Relaxed structures from a DFT study of the intrinsic stacking fault on (111) in a random fcc Ag0.833Al0.167 alloy

They can include metastable forms and reference structures, such as a clean host or a free molecule. Learned potentials proposed many of the starting structures, and made any amorphous part.

The alloy (Ag60Al12), relaxed in r2SCAN:
72
Lattice="8.6473 -4.9925 0 0 9.985 0 1.4412 0.8321 14.1079" pbc="T T T"
Ag 2.899 3.402 1.135
Ag 1.537 5.873 1.146
Ag 5.685 -1.714 1.217
Ag 8.678 -1.678 1.199
Ag 4.311 0.815 1.205
Ag 7.231 0.788 1.174
Ag 1.416 0.852 1.187
Ag 5.786 3.314 1.176
Ag 8.669 3.32 1.183
Al 4.352 5.798 1.181
Al 2.842 8.394 1.175
Ag 7.151 5.86 1.27
Ag 2.98 6.676 3.427
Al 8.731 -3.331 3.527
Ag 7.233 -0.901 3.534
Ag 8.647 1.63 3.53
Ag 2.858 1.692 3.545
Ag 5.77 1.685 3.523
Ag 4.358 4.23 3.509
Ag 1.474 9.147 3.527
Ag 4.341 -0.82 3.558
Ag 1.449 4.183 3.623
Ag 7.246 4.22 3.566
Al 5.81 6.676 3.587
Ag 1.49 7.349 5.842
Ag 7.206 -2.5 5.861
Ag 5.796 0.016 5.889
Al 8.611 -0.027 5.925
Ag 1.421 2.519 5.926
Ag 4.32 2.514 5.868
Ag 7.255 2.488 5.887
Al 2.907 4.933 5.868
Ag 5.756 4.993 5.898
Ag 8.683 5.014 5.881
Ag 4.313 7.448 5.852
Ag 2.871 -0.052 5.967
Ag 5.702 -1.677 8.234
Ag 7.204 0.816 8.22
Al 1.441 0.872 8.219
Ag 2.894 3.339 8.24
Ag 8.743 3.346 8.197
Ag 1.443 5.786 8.189
Ag 4.319 5.824 8.205
Al 2.898 8.284 8.229
Ag 8.66 -1.699 8.302
Ag 4.248 0.824 8.258
Ag 5.792 3.324 8.257
Ag 7.264 5.831 8.278
Ag 2.852 6.707 10.529
Ag 1.43 9.25 10.501
Al 8.558 -3.342 10.632
Ag 7.216 -0.874 10.604
Ag 4.306 -0.813 10.584
Ag 8.646 1.645 10.583
Ag 5.734 1.656 10.58
Ag 2.735 1.777 10.615
Al 1.397 4.227 10.566
Ag 7.196 4.159 10.604
Ag 5.746 6.63 10.63
Ag 4.209 4.185 10.655
Ag 8.73 -1.659 12.891
Ag 1.385 0.832 12.935
Ag 7.198 0.813 12.949
Ag 5.704 3.338 12.928
Ag 8.644 3.291 12.933
Ag 1.554 5.752 12.909
Al 4.343 5.844 12.893
Ag 2.866 8.309 12.914
Ag 5.708 -1.692 13.033
Ag 4.273 0.831 12.96
Al 2.893 3.284 12.985
Ag 7.172 5.859 12.985

The alloy (Ag60Al12), relaxed in r2SCAN:
72
Lattice="8.6462 -4.9919 0 0 9.9837 0 -1.441 0.832 14.1149" pbc="T T T"
Ag 7.155 4.041 1.104
Ag 5.777 -3.322 1.214
Ag 4.334 -0.82 1.193
Ag 7.222 -0.753 1.205
Ag -0.005 1.636 1.211
Ag 2.878 1.628 1.205
Al 5.697 1.682 1.2
Ag 1.432 4.159 1.195
Ag 4.271 4.182 1.196
Al -0.035 6.643 1.164
Ag 2.804 6.636 1.269
Ag 1.401 9.092 1.257
Ag 5.739 0.037 3.513
Ag 4.349 2.533 3.517
Ag 7.276 2.475 3.489
Al 2.944 4.945 3.537
Ag 0.107 5.029 3.532
Ag 5.773 5.007 3.54
Ag 7.21 -2.436 3.564
Ag 2.836 -0.023 3.597
Ag 1.438 2.51 3.605
Al 1.434 7.496 3.604
Ag 4.244 7.462 3.581
Ag -0.002 9.968 3.567
Ag 7.253 -4.106 5.874
Ag 5.763 -1.644 5.892
Ag 7.233 0.824 5.877
Al 1.474 0.883 5.861
Ag 4.324 0.876 5.876
Ag 2.836 3.338 5.912
Al -0.029 3.382 5.935
Ag 5.815 3.357 5.918
Ag 1.452 5.839 5.856
Ag 4.308 5.816 5.894
Ag 2.839 -1.591 5.971
Ag 0.026 8.401 5.967
Ag 7.249 -0.819 8.239
Ag 0.047 1.585 8.166
Ag 2.854 1.595 8.225
Ag 5.759 1.698 8.242
Ag 5.809 6.622 8.242
Ag 4.356 -0.845 8.273
Ag 1.418 4.21 8.283
Ag 4.292 4.161 8.278
Al 7.137 4.162 8.264
Ag 2.87 6.677 8.271
Ag -0.015 6.764 8.283
Al 1.48 9.108 8.318
Ag 0.02 9.931 10.501
Ag 7.252 -2.482 10.59
Ag 2.863 -0.047 10.596
Ag 5.783 -0.012 10.605
Ag 4.287 2.494 10.626
Ag 7.176 2.492 10.627
Ag 1.45 2.568 10.598
Al -0.049 4.996 10.587
Al 2.89 4.964 10.594
Ag 5.766 4.961 10.6
Ag 4.339 7.449 10.604
Ag 1.433 7.323 10.704
Ag 1.412 0.827 12.921
Ag 7.277 0.844 12.947
Al 5.802 3.291 12.912
Ag 0.028 3.372 12.938
Ag 4.291 5.795 12.908
Ag 7.195 5.809 12.926
Ag 5.754 -1.664 12.978
Ag 4.343 0.872 12.975
Ag 2.948 3.345 12.992
Al 1.478 5.785 13.021
Ag -0.027 8.301 13.011
Ag 2.846 8.296 12.994

The alloy (Ag60Al12), relaxed in r2SCAN:
72
Lattice="8.6462 -4.9919 0 0 9.9837 0 0 -1.664 14.1124" pbc="T T T"
Ag 7.18 -4.179 1.184
Ag 2.87 -1.634 1.205
Ag 5.767 -1.639 1.194
Ag 8.641 -1.62 1.199
Ag 1.406 0.843 1.154
Al 7.206 0.789 1.232
Ag 4.29 0.855 1.239
Ag 5.83 3.238 1.157
Ag 2.899 3.382 1.238
Al 1.48 5.827 1.229
Ag 4.267 5.823 1.186
Ag 0.005 8.197 1.16
Ag 8.628 -4.999 3.524
Ag 7.196 -2.506 3.549
Ag 5.771 0.035 3.542
Al 4.321 2.477 3.521
Ag 7.172 2.49 3.536
Ag 5.66 4.943 3.536
Ag 0.042 5.009 3.527
Ag 1.476 7.431 3.538
Ag 4.313 -2.507 3.573
Ag 2.85 -0.002 3.62
Ag 1.482 2.481 3.564
Al 2.864 4.974 3.586
Ag 7.212 -4.162 5.894
Al 2.915 -1.63 5.852
Ag 5.763 -1.627 5.9
Ag 4.264 0.843 5.908
Al 1.399 0.878 5.925
Ag 7.246 0.858 5.945
Ag 0.016 3.318 5.912
Ag 2.876 3.34 5.853
Ag 5.736 3.316 5.872
Ag 4.286 5.884 5.928
Ag 0.044 8.353 5.851
Ag 1.471 5.899 5.966
Ag 1.484 -0.914 8.138
Ag 4.289 -0.893 8.224
Ag 7.247 4.111 8.222
Ag 4.309 4.184 8.247
Ag 5.792 -3.345 8.267
Ag 7.192 -0.801 8.272
Ag 0.034 1.663 8.258
Ag 2.842 1.727 8.274
Ag 5.719 1.662 8.276
Al 8.577 1.655 8.267
Ag 1.413 4.278 8.301
Al 2.932 6.621 8.28
Ag 1.472 7.429 10.485
Ag 4.318 -2.532 10.594
Ag 7.231 -2.504 10.631
Ag 0.041 -0.005 10.589
Ag 5.717 0.004 10.646
Ag 2.869 0.073 10.562
Al 1.371 2.511 10.589
Al 4.327 2.474 10.563
Ag 7.203 2.463 10.595
Ag 5.791 4.947 10.588
Ag 8.613 -0.002 10.662
Ag 2.897 4.838 10.676
Ag 2.892 -1.633 12.908
Ag 1.451 0.896 12.92
Ag 4.303 0.894 12.942
Al 7.215 0.858 12.947
Ag 5.728 3.298 12.922
Ag 0.004 8.263 12.922
Ag 7.217 -4.183 12.956
Ag 5.824 -1.58 13.015
Al 2.915 3.318 12.991
Ag 0.056 3.388 13.027
Ag 1.497 5.805 12.977
Ag 4.349 5.843 12.956

The alloy (Ag60Al12), relaxed in r2SCAN:
72
Lattice="8.6462 -4.9919 0 0 9.9837 0 1.441 0.832 14.119" pbc="T T T"
Ag 8.61 3.243 1.125
Ag 5.778 -1.637 1.199
Ag 8.664 -1.577 1.215
Ag 1.428 0.839 1.162
Ag 4.301 0.811 1.19
Al 7.167 0.81 1.217
Ag 5.789 3.279 1.163
Ag 2.883 3.355 1.162
Al 1.445 5.819 1.21
Ag 4.26 5.807 1.226
Ag 7.201 5.835 1.173
Ag 2.849 8.278 1.257
Ag 8.649 -3.306 3.514
Ag 7.217 -0.836 3.546
Ag 8.722 1.639 3.463
Ag 5.807 1.654 3.508
Al 4.408 4.151 3.505
Ag 7.196 4.163 3.547
Ag 5.703 6.643 3.537
Ag 1.428 9.171 3.55
Ag 4.284 -0.815 3.608
Ag 2.943 1.754 3.589
Ag 1.618 4.24 3.561
Al 2.9 6.76 3.604
Al 4.36 0.798 5.834
Ag 4.257 5.754 5.833
Ag 8.68 -1.646 5.883
Ag 1.474 0.859 5.869
Ag 7.203 0.856 5.868
Al 2.843 3.325 5.941
Ag 5.644 3.288 5.871
Ag 8.628 3.365 5.927
Ag 7.176 5.845 5.893
Ag 1.443 5.854 5.886
Ag 5.739 -1.634 5.954
Ag 2.893 8.366 6.005
Ag 2.921 1.57 8.147
Ag 8.682 -3.37 8.239
Ag 5.727 1.586 8.199
Ag 1.474 4.167 8.237
Al 4.37 -0.878 8.302
Ag 7.232 -0.853 8.269
Ag 8.628 1.695 8.259
Ag 4.286 4.208 8.275
Ag 7.149 4.156 8.266
Ag 5.738 6.671 8.26
Ag 2.847 6.751 8.313
Al 1.357 9.145 8.267
Ag 2.905 -0.062 10.495
Ag 7.228 -2.544 10.605
Ag 5.75 -0.044 10.599
Ag 8.673 -0.016 10.614
Ag 1.478 2.496 10.583
Ag 4.309 2.546 10.56
Ag 7.156 2.482 10.621
Al 2.813 4.996 10.591
Al 5.773 4.963 10.556
Ag 8.633 4.95 10.598
Ag 4.334 7.325 10.681
Ag 1.403 7.484 10.657
Ag 1.437 0.785 12.917
Ag 4.327 0.846 12.933
Ag 2.883 3.382 12.916
Ag 5.75 3.381 12.915
Al 8.654 3.351 12.931
Ag 7.161 5.799 12.941
Ag 5.781 -1.65 12.979
Ag 8.654 -1.676 12.965
Ag 7.267 0.901 12.992
Al 4.349 5.822 12.986
Ag 1.489 5.883 13.014
Ag 2.931 8.301 12.975

The alloy (Ag60Al12), relaxed in r2SCAN:
72
Lattice="8.6462 -4.9919 0 0 9.9837 0 -1.441 0.832 14.1209" pbc="T T T"
Ag -0.049 8.221 1.12
Ag 7.198 -4.15 1.188
Ag 5.768 -1.645 1.191
Ag 1.414 0.818 1.174
Ag 4.298 0.801 1.183
Al 7.154 0.807 1.215
Ag 2.882 3.33 1.165
Ag 5.782 3.281 1.156
Ag 0.004 3.397 1.218
Al 1.437 5.804 1.202
Ag 4.253 5.787 1.215
Ag 2.83 8.258 1.253
Ag 7.188 -0.808 3.534
Ag 5.801 1.685 3.503
Al 4.404 4.112 3.527
Ag 1.559 4.194 3.531
Ag 7.228 4.172 3.541
Ag 0.075 6.634 3.471
Ag 5.703 6.606 3.531
Ag 4.283 -0.851 3.576
Ag 1.441 -0.831 3.571
Ag 0.011 1.702 3.56
Ag 2.879 1.67 3.554
Al 2.898 6.655 3.58
Ag 4.27 2.514 5.84
Ag 2.921 5.022 5.84
Ag 4.346 -2.474 5.89
Ag 7.244 -2.474 5.878
Al 2.922 0.037 5.867
Ag 5.748 0.029 5.892
Ag 7.245 2.51 5.899
Al 1.413 2.588 5.882
Ag 0.023 5.011 5.892
Ag 5.82 4.966 5.915
Ag 1.503 7.54 5.908
Ag 0.109 0.024 5.957
Ag 2.812 1.619 8.137
Ag 5.785 -3.331 8.239
Ag 4.279 -0.808 8.225
Ag -0.01 1.609 8.236
Ag 5.75 1.721 8.242
Ag 1.426 4.179 8.249
Ag 7.204 -0.798 8.282
Ag 4.304 4.176 8.258
Al 7.158 4.168 8.251
Ag -0.015 6.739 8.286
Ag 2.866 6.658 8.27
Al 1.462 9.1 8.296
Ag 0.012 9.909 10.523
Ag 7.223 -2.495 10.617
Ag 2.849 -0.027 10.578
Ag 5.76 -0.009 10.62
Ag 4.262 2.494 10.608
Ag 7.159 2.479 10.632
Ag 1.424 2.555 10.571
Al -0.065 4.985 10.592
Al 2.89 4.958 10.557
Ag 5.749 4.959 10.594
Ag 4.33 7.46 10.594
Ag 1.445 7.319 10.679
Ag 1.437 0.842 12.935
Al 5.767 3.349 12.91
Ag -0.004 3.378 12.931
Ag 2.865 3.384 12.917
Ag 4.279 5.804 12.931
Ag 7.193 5.772 12.935
Ag 5.763 -1.679 12.97
Ag 2.892 -1.648 12.974
Ag 4.375 0.907 12.981
Ag 7.249 0.887 13.012
Al 1.467 5.813 12.986
Ag 0.038 8.289 12.974

The alloy (Ag60Al12), relaxed in r2SCAN:
72
Lattice="8.6462 -4.9919 0 0 9.9837 0 0 -1.664 14.1222" pbc="T T T"
Ag 8.601 3.23 1.126
Ag 2.871 3.33 1.141
Ag 5.782 3.274 1.135
Ag 7.184 -4.149 1.182
Ag 5.764 -1.646 1.184
Ag 1.413 0.827 1.179
Ag 4.294 0.805 1.201
Al 7.164 0.811 1.211
Ag 0 3.395 1.19
Al 1.442 5.813 1.204
Ag 4.252 5.785 1.217
Ag 2.839 -1.721 1.259
Ag 5.674 -3.356 3.544
Ag 8.643 -3.277 3.537
Ag 7.177 -0.807 3.515
Ag 5.798 1.694 3.508
Al 4.384 4.097 3.487
Ag 1.548 4.191 3.506
Ag 7.206 4.174 3.531
Ag 0.076 6.636 3.49
Ag 1.441 -0.833 3.558
Ag 4.273 -0.848 3.593
Ag 2.87 1.679 3.581
Al 2.89 6.661 3.592
Ag 2.899 4.979 5.83
Ag 7.209 -2.494 5.878
Ag 4.296 -2.435 5.95
Ag 0.052 0.044 5.871
Al 2.93 0.047 5.882
Ag 5.779 0.031 5.877
Al 1.42 2.545 5.911
Ag 4.289 2.493 5.872
Ag 7.27 2.513 5.911
Ag 0.036 4.96 5.868
Ag 5.747 4.974 5.864
Ag 1.489 7.56 5.941
Ag 7.198 -4.221 8.221
Ag 1.463 0.759 8.168
Ag 4.322 0.78 8.215
Ag 7.241 0.83 8.234
Al 8.593 3.317 8.245
Ag 4.288 5.836 8.24
Ag 1.45 5.893 8.24
Al 2.917 -1.667 8.274
Ag 5.789 -1.681 8.28
Ag 0.039 3.294 8.251
Ag 2.858 3.302 8.274
Ag 5.737 3.294 8.254
Ag 2.882 0.057 10.539
Al 4.322 2.472 10.544
Ag 1.461 7.504 10.545
Ag 4.309 -2.493 10.608
Ag 7.228 -2.502 10.627
Ag 0.01 -0.001 10.558
Ag 5.763 0.047 10.636
Ag 8.638 -0.016 10.628
Al 1.379 2.476 10.57
Ag 7.206 2.504 10.591
Ag 5.734 4.984 10.592
Ag 2.865 4.842 10.67
Ag 1.428 0.877 12.886
Ag 4.29 0.888 12.902
Al 7.211 0.86 12.915
Ag 5.707 3.309 12.923
Ag 7.199 -4.173 12.955
Ag 2.881 -1.644 12.959
Ag 5.817 -1.582 12.999
Al 2.904 3.328 12.979
Ag 8.628 3.292 12.951
Ag 0.054 3.393 13.014
Ag 1.477 5.812 12.975
Ag 4.325 5.842 12.98

The alloy (Ag60Al12), relaxed in r2SCAN:
72
Lattice="8.6462 -4.9919 0 0 9.9837 0 1.441 0.832 14.1159" pbc="T T T"
Ag 8.585 3.229 1.113
Ag 2.867 3.344 1.135
Ag 5.767 3.27 1.145
Ag 5.76 -1.652 1.175
Ag 8.648 -1.597 1.204
Ag 1.406 0.84 1.173
Ag 4.283 0.805 1.21
Al 7.137 0.815 1.214
Al 1.425 5.814 1.198
Ag 4.244 5.794 1.233
Ag 7.197 5.849 1.191
Ag 2.819 8.259 1.236
Ag 8.644 -3.269 3.542
Ag 7.173 -0.807 3.513
Ag 8.715 1.646 3.486
Ag 5.793 1.695 3.513
Al 4.38 4.104 3.493
Ag 1.555 4.199 3.515
Ag 7.206 4.175 3.526
Ag 5.682 6.628 3.549
Ag 1.437 9.151 3.544
Ag 4.272 -0.858 3.582
Ag 2.875 1.687 3.574
Al 2.89 6.667 3.589
Al 2.92 0.053 5.84
Ag 2.902 5.006 5.838
Ag 7.207 -2.488 5.885
Ag 5.778 0.04 5.868
Ag 8.683 -0.015 5.867
Al 1.421 2.541 5.908
Ag 4.287 2.506 5.878
Ag 7.27 2.52 5.911
Ag 5.753 4.982 5.864
Ag 8.7 5.043 5.863
Ag 1.482 7.566 5.947
Ag 4.294 7.558 5.957
Ag 8.697 -1.667 8.215
Ag 1.488 0.742 8.158
Ag 4.303 0.756 8.19
Ag 7.221 0.855 8.242
Ag 5.75 3.315 8.245
Ag 7.243 5.777 8.231
Ag 5.803 -1.692 8.271
Al 8.607 3.323 8.258
Ag 2.866 3.365 8.257
Ag 4.327 5.832 8.251
Ag 1.442 5.924 8.275
Al 2.921 8.272 8.291
Al 4.386 4.11 10.536
Ag 1.458 9.08 10.517
Ag 8.672 -3.312 10.57
Ag 4.298 -0.87 10.563
Ag 7.216 -0.836 10.599
Ag 5.728 1.638 10.59
Ag 2.873 1.716 10.573
Ag 7.257 4.1 10.573
Al 1.384 4.153 10.552
Ag 5.768 6.571 10.647
Ag 8.682 1.626 10.651
Ag 2.937 6.476 10.677
Ag 2.87 3.433 12.836
Ag 8.675 -1.64 12.916
Ag 1.429 0.783 12.93
Ag 5.702 3.404 12.874
Al 8.594 3.377 12.879
Ag 2.882 8.275 12.937
Ag 5.762 -1.672 12.955
Ag 4.3 0.824 12.967
Ag 7.194 0.92 13
Ag 7.2 5.821 12.984
Al 4.345 5.855 12.979
Ag 1.397 5.92 13.063
